Relaxed point defects in CaTi5O11 (Pnma)

Each is one defect in a periodic cell, named by the atoms that it adds and removes. Nearby atoms may have rearranged, and its site needn't be the most stable one. Unless it was free, the lattice is the bulk crystal's, which may come from another functional.

O in place of one Ca atom (Ca11O133Ti60, charge -2), loosely relaxed in r2SCAN:
204
Lattice="0 0 11.3016 12.0466 0 0 0 17.7914 0" pbc="T T T"
O 5.088 0.76 0.004
O 1.275 1.348 -0.001
Ti 3.284 1.352 0.001
O 11.409 5.055 0.006
O 1.27 7.499 0.001
Ti 3.267 7.535 0.001
O 5.084 8.132 0.001
O 6.998 9.71 0
O 3.131 9.871 0.001
Ti 5.225 10.251 0.001
O 8.561 12.016 0.006
O 5.488 12.062 0.006
O 5.485 14.627 0.006
O 8.573 14.659 0.003
Ti 5.228 16.434 0.001
O 3.132 16.817 0.002
Ti 7.144 13.336 0.079
Ti 1.126 13.342 1.804
O 11.086 0.771 1.871
O 2.901 0.96 1.886
O 7.291 1.32 1.892
Ti 0.795 1.382 1.86
Ti 9.291 1.362 1.905
O 0.415 3.139 1.922
Ca 7.507 4.446 1.861
Ti 11.025 4.445 1.929
O 5.143 4.455 1.892
O 9.511 5.78 1.913
Ti 0.816 7.507 1.886
Ti 9.31 7.535 1.879
O 7.305 7.554 1.884
O 2.911 7.94 1.885
O 11.095 8.126 1.863
O 0.969 9.709 1.886
O 9.157 9.884 1.882
Ti 2.76 10.227 1.883
O 4.759 10.266 1.884
Ti 11.246 10.259 1.881
O 2.541 12.016 1.883
O 11.508 12.066 1.882
Ca 4.596 13.344 1.902
O 6.956 13.346 1.889
O 11.508 14.625 1.874
O 2.536 14.677 1.879
O 4.753 16.423 1.886
Ti 11.24 16.427 1.88
Ti 2.756 16.462 1.881
O 9.154 16.796 1.879
O 0.963 16.995 1.893
O 9.468 3.091 2.132
O 0.49 5.786 2.123
Ti 4.925 4.451 3.69
Ca 10.621 13.348 3.744
O 5.067 0.782 3.775
O 8.917 0.904 3.78
Ti 3.269 1.334 3.761
O 1.285 1.372 3.764
Ti 6.831 1.361 3.765
O 3.519 3.108 3.763
O 6.576 3.153 3.771
Ca 1.466 4.41 3.755
O 11.102 4.443 3.785
O 6.599 5.73 3.773
O 3.5 5.777 3.767
Ti 6.845 7.527 3.76
O 1.314 7.629 3.79
Ti 3.277 7.558 3.766
O 8.936 7.948 3.765
O 5.081 8.107 3.761
O 6.992 9.703 3.769
O 3.144 9.875 3.768
Ti 8.788 10.224 3.762
Ti 5.224 10.265 3.766
O 10.783 10.261 3.765
O 8.563 12.013 3.777
O 5.482 12.062 3.772
Ti 7.155 13.34 3.845
O 0.935 13.351 3.766
O 5.468 14.618 3.774
O 8.562 14.665 3.773
Ti 5.214 16.414 3.768
O 10.78 16.419 3.764
Ti 8.782 16.457 3.762
O 3.126 16.821 3.768
O 6.979 16.967 3.774
O 11.099 0.792 5.648
O 7.301 1.343 5.646
Ti 9.293 1.325 5.648
O 9.514 3.1 5.65
Ca 7.477 4.433 5.632
O 9.519 5.786 5.649
O 7.311 7.56 5.646
Ti 9.302 7.565 5.648
O 11.104 8.106 5.646
O 9.162 9.866 5.648
Ti 11.249 10.265 5.649
O 2.545 12.017 5.646
O 11.503 12.067 5.644
Ti 1.13 13.341 5.572
O 11.505 14.624 5.645
O 2.537 14.677 5.648
Ti 11.241 16.419 5.648
O 9.165 16.8 5.648
O 0.963 16.992 5.65
O 2.902 0.957 5.652
Ti 0.818 1.371 5.651
O 0.57 3.166 5.653
Ti 10.935 4.45 5.681
O 5.117 4.457 5.654
O 0.584 5.734 5.653
Ti 0.829 7.528 5.651
O 2.939 7.948 5.653
O 0.972 9.717 5.653
Ti 2.768 10.228 5.651
O 4.764 10.264 5.653
Ca 4.597 13.345 5.671
O 6.952 13.348 5.654
O 4.75 16.421 5.654
Ti 2.759 16.46 5.652
O 5.069 0.784 7.533
O 8.918 0.904 7.514
Ti 3.27 1.334 7.542
O 1.286 1.369 7.539
Ti 6.834 1.362 7.531
O 3.514 3.109 7.525
O 6.582 3.153 7.514
O 11.1 4.443 7.512
Ti 4.92 4.451 7.475
O 6.603 5.732 7.516
O 3.497 5.778 7.527
Ti 6.847 7.526 7.535
O 1.313 7.626 7.515
Ti 3.278 7.561 7.538
O 8.937 7.948 7.529
O 5.083 8.108 7.541
O 6.994 9.704 7.527
O 3.145 9.875 7.535
Ti 8.789 10.226 7.536
Ti 5.225 10.266 7.537
O 10.785 10.26 7.53
O 8.564 12.014 7.531
O 5.483 12.064 7.541
Ca 10.62 13.348 7.514
O 0.935 13.351 7.53
O 5.47 14.619 7.541
O 8.563 14.667 7.535
Ti 5.215 16.415 7.536
O 10.782 16.42 7.531
Ti 8.784 16.458 7.535
O 3.127 16.822 7.536
O 6.981 16.968 7.519
Ca 1.462 4.412 7.564
Ti 7.156 13.341 7.611
O 9.475 3.092 9.168
O 0.48 5.788 9.186
Ti 1.127 13.343 9.338
O 11.087 0.771 9.425
O 2.904 0.961 9.418
O 7.292 1.322 9.403
Ti 0.796 1.379 9.44
Ti 9.293 1.363 9.389
O 0.415 3.14 9.376
O 5.146 4.449 9.399
Ca 7.506 4.441 9.397
Ti 11.031 4.446 9.443
O 9.514 5.778 9.377
Ti 0.815 7.51 9.417
Ti 9.31 7.533 9.416
O 7.306 7.56 9.409
O 2.912 7.942 9.419
O 11.094 8.128 9.428
O 0.97 9.711 9.421
O 9.157 9.887 9.415
Ti 2.762 10.228 9.42
O 4.761 10.265 9.421
Ti 11.247 10.261 9.416
O 2.542 12.016 9.411
O 11.508 12.067 9.405
Ca 4.598 13.345 9.441
O 6.958 13.346 9.418
O 11.509 14.625 9.415
O 2.536 14.678 9.415
O 4.755 16.424 9.42
Ti 11.241 16.426 9.416
Ti 2.758 16.462 9.423
O 9.156 16.795 9.417
O 0.965 16.994 9.408
Ti 4.91 4.449 11.226
O 8.928 1.024 11.297
Ti 6.853 1.373 11.299
O 3.65 3.061 11.299
O 6.635 3.161 11.295
O 10.413 3.958 11.291
O 6.627 5.732 11.291
O 3.649 5.828 11.296
Ti 6.838 7.521 11.298
O 8.931 7.935 11.297
Ti 8.787 10.23 11.3
O 10.784 10.276 11.298
O 0.938 13.336 11.298
Ca 10.623 13.332 11.28
Ti 8.787 16.439 11.299
O 10.783 16.425 11.298
O 7.004 16.973 11.297

O in place of one Ca atom (Ca11O133Ti60, charge -4), loosely relaxed in r2SCAN:
204
Lattice="0 0 11.3016 12.0466 0 0 0 17.7914 0" pbc="T T T"
O 5.091 0.753 0.006
O 8.932 0.94 0
O 1.289 1.364 0.002
Ti 3.269 1.361 0.002
Ti 6.85 1.363 0
O 1.289 7.543 0
Ti 3.272 7.536 0
O 8.931 7.947 -0.001
O 5.09 8.146 0.003
O 6.999 9.73 0
O 3.137 9.881 0.004
Ti 5.223 10.254 0.003
O 8.565 12.031 0.002
O 5.485 12.066 0.004
O 0.951 13.346 0.001
Ti 7.145 13.345 0.03
O 5.485 14.622 0.004
O 8.565 14.657 0.001
Ti 5.225 16.434 0.002
O 3.141 16.805 0.003
O 11.981 4.381 0.104
O 9.65 4.498 0.065
Ti 10.95 4.447 1.662
Ca 7.666 4.455 1.736
Ti 1.135 13.345 1.819
O 11.099 0.701 1.853
O 2.926 0.939 1.887
O 7.301 1.305 1.891
Ti 9.312 1.295 1.905
Ti 0.81 1.366 1.887
O 5.212 4.452 1.88
Ti 0.807 7.529 1.881
O 7.297 7.587 1.89
Ti 9.31 7.599 1.908
O 2.926 7.954 1.886
O 11.098 8.194 1.851
O 0.975 9.748 1.89
O 9.152 9.928 1.885
Ti 2.765 10.228 1.886
O 4.765 10.273 1.887
Ti 11.245 10.278 1.883
O 2.554 12.02 1.883
O 11.518 12.083 1.885
Ca 4.604 13.345 1.893
O 6.958 13.344 1.889
O 11.517 14.603 1.888
O 2.557 14.665 1.884
O 4.769 16.414 1.887
Ti 11.248 16.409 1.883
Ti 2.768 16.458 1.885
O 9.156 16.76 1.885
O 0.977 16.935 1.885
O 0.401 5.846 2.039
O 0.408 3.043 2.079
O 9.563 3.009 2.067
O 9.559 5.89 2.099
O 3.532 3.114 3.734
Ti 4.968 4.446 3.655
Ca 1.373 4.454 3.699
O 11.104 4.451 3.722
O 3.533 5.782 3.736
O 5.085 0.771 3.772
O 8.925 0.871 3.782
O 1.329 1.249 3.785
Ti 3.282 1.347 3.764
Ti 6.844 1.361 3.766
O 6.601 3.149 3.775
O 6.601 5.747 3.777
Ti 3.28 7.548 3.763
Ti 6.84 7.536 3.766
O 1.323 7.628 3.779
O 8.92 8.032 3.783
O 5.081 8.126 3.771
O 6.985 9.74 3.77
O 3.14 9.885 3.773
Ti 8.785 10.238 3.77
Ti 5.217 10.273 3.77
O 10.786 10.285 3.769
O 8.567 12.033 3.778
O 5.471 12.073 3.775
O 0.951 13.344 3.774
Ti 7.157 13.346 3.798
Ca 10.636 13.344 3.756
O 5.473 14.617 3.775
O 8.569 14.656 3.779
Ti 5.22 16.417 3.77
O 10.789 16.402 3.769
Ti 8.788 16.45 3.771
O 3.146 16.8 3.772
O 6.989 16.95 3.769
O 7.299 1.296 5.648
Ti 9.3 1.324 5.645
Ti 0.834 1.379 5.649
O 0.615 3.142 5.608
O 9.45 3.084 5.593
Ca 7.48 4.449 5.63
Ti 10.893 4.448 5.602
O 0.613 5.752 5.608
O 9.45 5.816 5.593
Ti 0.831 7.516 5.648
O 7.295 7.601 5.647
Ti 9.298 7.575 5.644
O 11.103 8.118 5.647
O 11.513 12.07 5.648
Ti 1.144 13.345 5.589
O 11.104 0.779 5.65
O 2.94 0.95 5.659
O 5.124 4.447 5.661
O 2.933 7.945 5.659
O 0.973 9.724 5.67
O 9.166 9.913 5.652
Ti 2.766 10.222 5.656
O 4.762 10.267 5.657
Ti 11.25 10.269 5.653
O 2.551 12.015 5.651
Ca 4.603 13.346 5.664
O 6.951 13.345 5.654
O 11.513 14.617 5.651
O 2.554 14.671 5.653
O 4.766 16.419 5.657
Ti 11.253 16.42 5.653
Ti 2.77 16.465 5.656
O 9.17 16.778 5.652
O 0.976 16.958 5.668
O 11.078 4.452 7.37
O 5.083 0.781 7.543
O 8.93 0.904 7.518
O 1.31 1.322 7.53
Ti 3.277 1.353 7.548
Ti 6.847 1.368 7.536
O 6.617 3.154 7.518
Ti 4.932 4.447 7.473
O 6.614 5.744 7.519
Ti 3.275 7.543 7.548
Ti 6.843 7.529 7.534
O 1.304 7.551 7.535
O 8.925 8 7.515
O 5.079 8.117 7.537
O 6.987 9.734 7.531
O 3.138 9.877 7.539
Ti 8.784 10.238 7.534
Ti 5.218 10.267 7.54
O 10.785 10.282 7.533
O 8.567 12.031 7.529
O 5.472 12.069 7.538
O 0.951 13.342 7.532
Ca 10.636 13.343 7.52
O 5.476 14.621 7.541
O 8.569 14.659 7.531
Ti 5.223 16.424 7.541
O 10.788 16.408 7.534
Ti 8.788 16.452 7.534
O 3.145 16.809 7.539
O 6.992 16.957 7.53
O 3.518 3.119 7.556
Ca 1.274 4.457 7.617
O 3.521 5.779 7.557
Ti 7.156 13.347 7.563
O 9.574 3.032 9.302
O 0.34 3.075 9.294
O 0.326 5.818 9.33
O 9.563 5.865 9.269
O 11.095 0.707 9.45
O 2.92 0.948 9.421
O 7.303 1.309 9.41
Ti 9.311 1.314 9.402
Ti 0.791 1.397 9.428
O 5.207 4.447 9.404
Ti 0.785 7.501 9.432
O 7.298 7.591 9.408
Ti 9.307 7.578 9.397
O 2.921 7.949 9.419
O 11.091 8.191 9.444
O 0.973 9.734 9.414
O 9.152 9.926 9.415
Ti 2.761 10.222 9.423
O 4.765 10.269 9.422
Ti 11.247 10.274 9.419
O 2.551 12.016 9.417
O 11.519 12.081 9.41
Ti 1.137 13.345 9.352
Ca 4.604 13.344 9.431
O 6.959 13.344 9.416
O 11.519 14.607 9.408
O 2.555 14.669 9.415
O 4.768 16.419 9.422
Ti 11.251 16.414 9.419
Ti 2.764 16.463 9.423
O 9.156 16.766 9.415
O 0.977 16.948 9.415
Ca 7.63 4.449 9.483
Ti 10.919 4.447 9.942
Ti 4.938 4.449 11.209
O 3.67 3.064 11.297
O 6.639 3.148 11.293
O 3.668 5.832 11.294
O 6.631 5.751 11.289
Ti 6.851 7.535 11.3
Ti 8.788 10.244 11.3
O 10.782 10.309 11.3
Ca 10.635 13.347 11.286
Ti 8.79 16.445 11.3
O 10.784 16.374 11.3
O 7.001 16.957 11.298

O in place of one Ca atom (Ca11O133Ti60, charge -1, atomic moments summing to 0.9 μB), loosely relaxed in r2SCAN:
204
Lattice="0 0 11.3016 12.0466 0 0 0 17.7914 0" pbc="T T T"
O 5.084 0.768 0.003
O 8.933 1.02 -0.001
Ti 3.279 1.349 0
O 1.267 1.367 0
Ti 6.844 1.377 0
O 3.62 3.066 -0.001
O 3.616 5.825 0.002
O 1.262 7.503 -0.001
Ti 3.271 7.542 -0.001
Ti 6.835 7.52 -0.001
O 5.081 8.127 0.001
O 6.995 9.704 -0.001
O 3.127 9.873 0.001
Ti 8.785 10.233 -0.001
Ti 5.222 10.256 0.001
O 8.56 12.014 0.003
O 5.487 12.065 0.005
O 0.933 13.34 -0.001
O 5.483 14.626 0.006
O 8.57 14.665 0.001
Ti 5.226 16.432 0.001
O 3.127 16.819 0
Ti 7.141 13.337 0.078
Ti 1.124 13.344 1.806
O 11.086 0.789 1.867
O 2.897 0.963 1.884
O 7.297 1.336 1.891
Ti 0.801 1.378 1.867
Ti 9.29 1.359 1.898
O 5.122 4.45 1.899
Ca 7.471 4.452 1.871
O 9.53 5.761 1.872
Ti 0.816 7.517 1.882
O 7.31 7.535 1.886
Ti 9.307 7.536 1.877
O 2.902 7.934 1.883
O 11.092 8.112 1.863
O 0.965 9.697 1.891
O 9.156 9.868 1.883
Ti 2.76 10.232 1.882
O 4.755 10.264 1.884
Ti 11.244 10.26 1.881
O 2.536 12.017 1.885
O 11.505 12.063 1.882
Ca 4.592 13.345 1.902
O 6.956 13.348 1.886
O 11.503 14.627 1.872
O 2.531 14.681 1.88
O 4.752 16.427 1.885
Ti 11.241 16.427 1.879
Ti 2.757 16.463 1.88
O 9.155 16.815 1.88
O 0.961 17.004 1.892
O 9.482 3.115 2.045
O 0.434 3.152 1.974
Ti 11.027 4.443 2.016
O 0.472 5.771 2.086
Ti 4.921 4.449 3.702
Ca 10.619 13.346 3.744
O 5.072 0.79 3.77
O 8.925 0.932 3.777
Ti 3.272 1.329 3.763
O 1.287 1.361 3.768
Ti 6.836 1.366 3.766
O 3.514 3.109 3.774
O 6.583 3.16 3.77
Ca 1.503 4.435 3.765
O 11.097 4.449 3.803
O 6.598 5.729 3.778
O 3.506 5.783 3.777
Ti 6.843 7.525 3.763
O 1.305 7.599 3.784
Ti 3.279 7.566 3.766
O 8.938 7.929 3.764
O 5.082 8.105 3.758
O 6.995 9.698 3.766
O 3.143 9.867 3.767
Ti 8.788 10.231 3.762
Ti 5.225 10.266 3.766
O 10.781 10.255 3.766
O 8.564 12.014 3.776
O 5.483 12.064 3.771
Ti 7.153 13.342 3.845
O 0.931 13.357 3.769
O 5.474 14.623 3.772
O 8.563 14.672 3.771
Ti 5.219 16.419 3.767
O 10.78 16.427 3.764
Ti 8.784 16.457 3.761
O 3.132 16.829 3.767
O 6.985 16.981 3.774
O 11.1 0.796 5.648
O 7.306 1.356 5.649
O 9.538 3.105 5.648
O 0.555 3.171 5.649
Ca 7.47 4.434 5.641
Ti 10.921 4.448 5.646
O 9.532 5.78 5.649
Ti 0.826 7.532 5.65
O 7.313 7.552 5.648
Ti 9.302 7.575 5.649
O 11.102 8.099 5.646
O 9.159 9.851 5.649
Ti 11.249 10.267 5.649
O 2.54 12.017 5.648
O 11.504 12.065 5.645
Ti 1.13 13.344 5.574
O 11.5 14.625 5.645
O 2.539 14.677 5.648
Ti 11.244 16.419 5.648
O 9.163 16.823 5.649
O 2.904 0.956 5.651
Ti 9.296 1.313 5.65
Ti 0.819 1.369 5.65
O 5.116 4.446 5.658
O 0.564 5.73 5.651
O 2.929 7.945 5.65
O 0.97 9.709 5.651
Ti 2.768 10.232 5.651
O 4.762 10.261 5.652
Ca 4.595 13.344 5.672
O 6.951 13.351 5.65
O 4.752 16.425 5.653
Ti 2.761 16.458 5.651
O 0.965 16.993 5.65
O 5.072 0.789 7.537
O 8.925 0.932 7.522
Ti 3.273 1.327 7.539
O 1.287 1.361 7.533
Ti 6.837 1.366 7.535
O 3.514 3.107 7.523
O 6.586 3.158 7.528
Ca 1.502 4.431 7.54
Ti 4.917 4.448 7.479
O 11.098 4.446 7.494
O 6.602 5.73 7.52
O 3.503 5.782 7.52
Ti 6.844 7.524 7.536
O 1.305 7.601 7.516
Ti 3.28 7.566 7.534
O 8.938 7.929 7.534
O 5.082 8.104 7.543
O 6.994 9.698 7.533
O 3.143 9.867 7.536
Ti 8.788 10.23 7.537
Ti 5.225 10.266 7.536
O 10.78 10.255 7.53
O 8.564 12.013 7.531
O 5.483 12.064 7.54
Ca 10.618 13.345 7.515
O 0.93 13.357 7.532
O 5.475 14.622 7.542
O 8.563 14.671 7.534
Ti 5.219 16.418 7.536
O 10.78 16.427 7.531
Ti 8.784 16.455 7.537
O 3.132 16.829 7.535
O 6.985 16.98 7.521
Ti 7.152 13.342 7.611
O 0.471 5.771 9.21
O 9.482 3.115 9.253
O 0.433 3.151 9.326
Ti 11.024 4.443 9.277
Ti 1.125 13.345 9.34
O 11.086 0.788 9.429
O 2.897 0.962 9.418
O 7.297 1.332 9.409
Ti 0.801 1.379 9.433
Ti 9.29 1.358 9.403
O 5.123 4.451 9.405
Ca 7.47 4.453 9.403
O 9.53 5.762 9.422
Ti 0.816 7.516 9.417
O 7.31 7.536 9.413
Ti 9.307 7.537 9.422
O 2.903 7.933 9.417
O 11.092 8.112 9.429
O 0.966 9.698 9.413
O 9.155 9.867 9.416
Ti 2.76 10.233 9.421
O 4.756 10.264 9.42
Ti 11.244 10.26 9.417
O 2.537 12.017 9.409
O 11.505 12.063 9.406
Ca 4.594 13.346 9.442
O 6.957 13.347 9.415
O 11.503 14.627 9.417
O 2.532 14.681 9.416
O 4.753 16.427 9.42
Ti 11.24 16.427 9.418
Ti 2.757 16.463 9.423
O 9.155 16.816 9.417
O 0.961 17.003 9.408
Ti 4.883 4.45 11.234
O 6.618 3.162 11.298
O 10.848 3.785 11.299
O 11.239 5.062 11.298
O 6.608 5.735 11.3
O 8.934 7.922 11.3
O 10.78 10.268 11.299
Ca 10.62 13.331 11.279
Ti 8.785 16.442 11.3
O 10.78 16.435 11.299
O 7 16.981 11.299

O in place of one Ca atom (Ca11O133Ti60, charge -3, atomic moments summing to 0.8 μB), loosely relaxed in r2SCAN:
204
Lattice="0 0 11.3016 12.0466 0 0 0 17.7914 0" pbc="T T T"
O 5.086 0.748 0.015
O 1.285 1.346 0.02
Ti 3.27 1.353 0.007
Ti 3.271 7.545 0.006
O 1.285 7.553 0.019
O 5.086 8.149 0.013
O 7.004 9.716 0.004
O 3.14 9.886 0.01
Ti 8.792 10.241 0
Ti 5.229 10.256 0.007
O 8.57 12.024 0.009
O 5.494 12.067 0.012
O 0.951 13.344 0.001
O 5.495 14.622 0.012
O 8.571 14.664 0.009
Ti 5.23 16.433 0.006
Ti 8.793 16.447 0
O 3.142 16.801 0.009
O 7.005 16.972 0.003
O 11.478 4.446 0.12
Ti 7.146 13.345 0.084
Ca 7.628 4.442 1.653
Ti 1.136 13.345 1.812
O 11.118 0.75 1.866
O 2.925 0.945 1.899
Ti 9.334 1.344 1.877
Ti 0.836 1.379 1.896
O 7.331 1.367 1.871
O 5.183 4.448 1.857
O 9.608 5.809 1.943
Ti 0.836 7.517 1.895
O 7.328 7.53 1.869
Ti 9.332 7.551 1.873
O 2.926 7.952 1.899
O 11.116 8.146 1.863
O 0.981 9.725 1.91
O 9.167 9.886 1.878
Ti 2.771 10.231 1.892
O 4.769 10.272 1.893
Ti 11.258 10.264 1.88
O 2.554 12.02 1.89
O 11.519 12.07 1.882
Ca 4.606 13.345 1.909
O 6.964 13.344 1.893
O 11.518 14.617 1.882
O 2.555 14.667 1.889
O 4.77 16.414 1.892
Ti 11.259 16.423 1.88
Ti 2.772 16.457 1.891
O 9.17 16.801 1.879
O 0.983 16.961 1.906
O 9.61 3.084 1.955
Ti 11.089 4.448 1.994
O 0.533 3.101 2.084
O 0.531 5.795 2.078
Ti 4.988 4.447 3.626
Ti 6.857 1.37 3.749
O 3.543 3.111 3.75
Ti 6.856 7.524 3.747
Ca 10.636 13.345 3.746
O 7.002 16.974 3.75
O 5.096 0.778 3.768
O 8.945 0.934 3.762
O 1.328 1.285 3.807
Ti 3.294 1.343 3.775
O 6.597 3.156 3.767
Ca 1.492 4.45 3.82
O 11.156 4.452 3.819
O 6.598 5.739 3.767
O 3.546 5.786 3.75
O 1.327 7.606 3.806
Ti 3.295 7.553 3.775
O 8.944 7.96 3.759
O 5.096 8.119 3.766
O 7.002 9.712 3.752
O 3.153 9.879 3.778
Ti 8.795 10.232 3.758
Ti 5.232 10.266 3.772
O 10.792 10.268 3.763
O 8.573 12.021 3.77
O 5.488 12.067 3.779
O 0.948 13.345 3.77
Ti 7.161 13.345 3.848
O 5.487 14.621 3.78
O 8.575 14.667 3.771
Ti 5.233 16.421 3.772
O 10.794 16.418 3.763
Ti 8.796 16.455 3.758
O 3.155 16.807 3.777
O 7.313 1.321 5.633
Ti 9.307 1.335 5.64
O 5.116 4.445 5.637
Ca 7.483 4.446 5.61
O 7.312 7.577 5.631
Ti 9.307 7.561 5.638
O 11.108 8.113 5.647
O 9.17 9.893 5.639
Ti 11.255 10.268 5.648
O 2.553 12.016 5.649
O 11.514 12.067 5.64
Ti 1.143 13.345 5.579
O 11.514 14.62 5.643
Ti 11.256 16.42 5.649
O 9.172 16.795 5.64
O 11.109 0.783 5.651
O 2.938 0.947 5.667
Ti 0.834 1.372 5.669
O 9.502 3.102 5.657
O 0.59 3.154 5.69
O 0.592 5.74 5.693
O 9.502 5.794 5.66
Ti 0.833 7.524 5.668
O 2.938 7.95 5.667
O 0.977 9.716 5.674
Ti 2.772 10.226 5.659
O 4.769 10.267 5.658
Ca 4.606 13.345 5.675
O 6.962 13.344 5.655
O 2.555 14.672 5.651
O 4.77 16.421 5.658
Ti 2.774 16.462 5.658
O 0.978 16.97 5.673
Ti 10.947 4.447 5.787
Ti 4.897 4.447 7.43
O 5.08 0.783 7.543
O 8.928 0.895 7.507
O 1.304 1.314 7.547
Ti 6.843 1.363 7.522
O 3.488 3.116 7.529
O 6.59 3.149 7.491
O 11.088 4.448 7.529
O 6.59 5.747 7.487
O 3.491 5.781 7.527
Ti 6.842 7.533 7.519
O 1.305 7.58 7.547
O 8.927 8.004 7.505
O 5.081 8.115 7.538
O 6.99 9.724 7.516
O 3.146 9.879 7.543
Ti 8.788 10.236 7.521
Ti 5.223 10.27 7.543
O 10.785 10.281 7.529
O 8.569 12.024 7.529
O 5.481 12.07 7.544
O 0.949 13.342 7.529
Ca 10.635 13.343 7.514
O 5.482 14.619 7.544
O 8.571 14.663 7.531
Ti 5.225 16.419 7.542
O 10.787 16.409 7.529
Ti 8.79 16.452 7.522
O 3.148 16.809 7.543
O 6.991 16.963 7.514
Ti 3.273 1.34 7.554
Ti 3.274 7.557 7.553
Ti 7.158 13.345 7.615
Ca 1.372 4.449 7.701
O 9.597 2.996 9.247
O 9.604 5.904 9.243
Ca 7.497 4.453 9.337
Ti 1.136 13.345 9.344
O 11.103 0.71 9.441
O 2.918 0.948 9.428
O 7.301 1.31 9.396
Ti 9.309 1.278 9.391
Ti 0.794 1.398 9.446
O 0.368 3.092 9.352
O 5.122 4.45 9.368
O 0.368 5.805 9.355
Ti 0.795 7.499 9.445
O 7.299 7.582 9.394
Ti 9.31 7.619 9.387
O 2.921 7.949 9.427
O 11.105 8.188 9.437
O 0.98 9.739 9.423
O 9.153 9.9 9.412
Ti 2.766 10.231 9.429
O 4.771 10.269 9.427
Ti 11.257 10.275 9.416
O 2.556 12.021 9.417
O 11.519 12.08 9.41
Ca 4.606 13.345 9.446
O 6.967 13.344 9.421
O 11.519 14.609 9.409
O 2.557 14.666 9.416
O 4.772 16.419 9.427
Ti 11.258 16.414 9.416
Ti 2.767 16.458 9.428
O 9.155 16.788 9.412
O 0.981 16.949 9.422
Ti 10.85 4.447 9.78
O 9.065 4.438 10.981
O 6.545 3.135 11.249
Ti 4.892 4.448 11.177
O 8.941 0.962 11.295
Ti 6.839 1.368 11.284
O 3.627 3.061 11.291
O 3.628 5.837 11.292
O 6.546 5.761 11.251
Ti 6.839 7.528 11.283
O 8.941 7.935 11.292
O 10.787 10.291 11.298
Ca 10.635 13.346 11.283
O 10.788 16.395 11.299
